Relaxed structures: Im-3m Mo(100) on I4/mmm Sr4As2O(001)

5 cells of Mo(100) on 2 of Sr4As2O(001), with [012] along [1-10]; the film is strained by −2.8% and −2.8% in the plane and +1.8% along its normal. The learned potential PET-MAD placed the film on the substrate, for up to three pairs of terminations. DFT then relaxed up to 6 Å on each side of the interface, with the rest of the substrate held and the rest of the film rigid, and the same atoms of each slab alone.

The interface (As12Mo40O6Sr24), relaxed in r2SCAN+rVV10:
82
Lattice="4.8388 4.8388 0 -4.8388 4.8388 0 0 0 48" pbc="T T F"
Sr 0.001 0.007 6.524
Sr 0.001 4.846 6.524
As 2.416 2.415 7.058
As 2.416 7.254 7.058
O 0 4.838 9.128
O 0 9.676 9.128
Sr -0.003 2.42 9.257
Sr -2.421 4.838 9.254
Sr 2.418 4.838 9.254
Sr -0.003 7.259 9.257
As -2.419 2.419 11.513
As 2.419 2.419 11.513
Sr 0 0 12.123
Sr 0 4.839 12.123
Sr -2.419 2.419 14.625
Sr 2.419 2.419 14.625
As 0 0 15.235
As 0 4.839 15.235
O -2.419 2.419 17.449
Sr 0 2.419 17.449
O 2.419 2.419 17.449
Sr -2.419 4.839 17.449
Sr 2.419 4.839 17.449
Sr 0 7.258 17.449
As 0 0 19.664
As 0 4.839 19.664
Sr -2.419 2.419 20.274
Sr 2.419 2.419 20.274
Sr 0 0 22.776
Sr 0 4.839 22.776
As -2.419 2.419 23.386
As 2.419 2.419 23.386
O 0 4.84 25.441
O 0 0.002 25.486
Sr 0.191 2.428 25.572
Sr -2.412 4.65 25.57
Sr 2.412 5.031 25.571
Sr -0.191 7.253 25.568
As -2.419 2.424 27.918
As 2.42 2.422 27.92
Sr -0.001 0.001 28.109
Sr 0 4.846 28.223
Mo 1.117 2.8 30.466
Mo -2.055 3.731 30.464
Mo 2.051 5.969 30.465
Mo -1.12 6.899 30.467
Mo -0.002 0.014 30.742
Mo -0.001 4.852 31.873
Mo -0.968 1.969 32.02
Mo 2.883 3.884 32.019
Mo -2.884 5.82 32.02
Mo 0.966 7.736 32.019
Mo 0.975 2.937 33.646
Mo -1.918 3.876 33.646
Mo 1.915 5.829 33.645
Mo -0.977 6.768 33.646
Mo -0.001 0.013 33.7
Mo -0.965 1.955 35.208
Mo 2.898 3.889 35.208
Mo -0.001 4.854 35.208
Mo -2.9 5.818 35.208
Mo 0.964 7.752 35.208
Mo 0 0.014 36.831
Mo 0.968 2.917 36.831
Mo -1.936 3.885 36.831
Mo 1.935 5.821 36.831
Mo -0.968 6.788 36.831
Mo -0.967 1.95 38.407
Mo 2.904 3.885 38.407
Mo 0.001 4.853 38.407
Mo -2.903 5.821 38.407
Mo 0.968 7.756 38.407
Mo 0.002 0.013 40.089
Mo 0.97 2.916 40.089
Mo -1.933 3.884 40.089
Mo 1.938 5.819 40.089
Mo -0.965 6.787 40.089
Mo -0.957 1.949 41.517
Mo 2.914 3.885 41.517
Mo 0.01 4.852 41.517
Mo -2.893 5.82 41.517
Mo 0.978 7.755 41.517

The strained slab of Im-3m Mo(100) alone (Mo40), relaxed in r2SCAN+rVV10:
40
Lattice="4.8388 4.8388 0 -4.8388 4.8388 0 0 0 25.6" pbc="T T F"
Mo 1.203 2.746 7.305
Mo 4.596 5.045 7.305
Mo 1.749 5.593 7.305
Mo -0.788 7.036 7.304
Mo -1.94 3.895 7.354
Mo -1.001 1.99 8.77
Mo 2.9 3.895 8.82
Mo -0.034 4.833 8.77
Mo -2.878 5.801 8.77
Mo 0.994 7.796 8.771
Mo -0.011 0.036 10.452
Mo 0.971 2.915 10.452
Mo -1.939 3.895 10.48
Mo 1.92 5.823 10.452
Mo -0.96 6.806 10.452
Mo -0.978 1.967 11.991
Mo 2.9 3.896 12.02
Mo -0.011 4.857 11.991
Mo -2.9 5.824 11.991
Mo 0.972 7.773 11.991
Mo -0.003 0.024 13.623
Mo 0.965 2.927 13.623
Mo -1.939 3.895 13.623
Mo 1.932 5.831 13.623
Mo -0.971 6.798 13.623
Mo -0.97 1.96 15.199
Mo 2.901 3.895 15.199
Mo -0.002 4.863 15.199
Mo -2.906 5.831 15.199
Mo 0.965 7.766 15.199
Mo -0.001 0.023 16.881
Mo 0.967 2.926 16.881
Mo -1.936 3.894 16.881
Mo 1.935 5.829 16.881
Mo -0.969 6.797 16.881
Mo -0.96 1.959 18.309
Mo 2.911 3.894 18.309
Mo 0.007 4.862 18.309
Mo -2.896 5.83 18.309
Mo 0.975 7.766 18.309
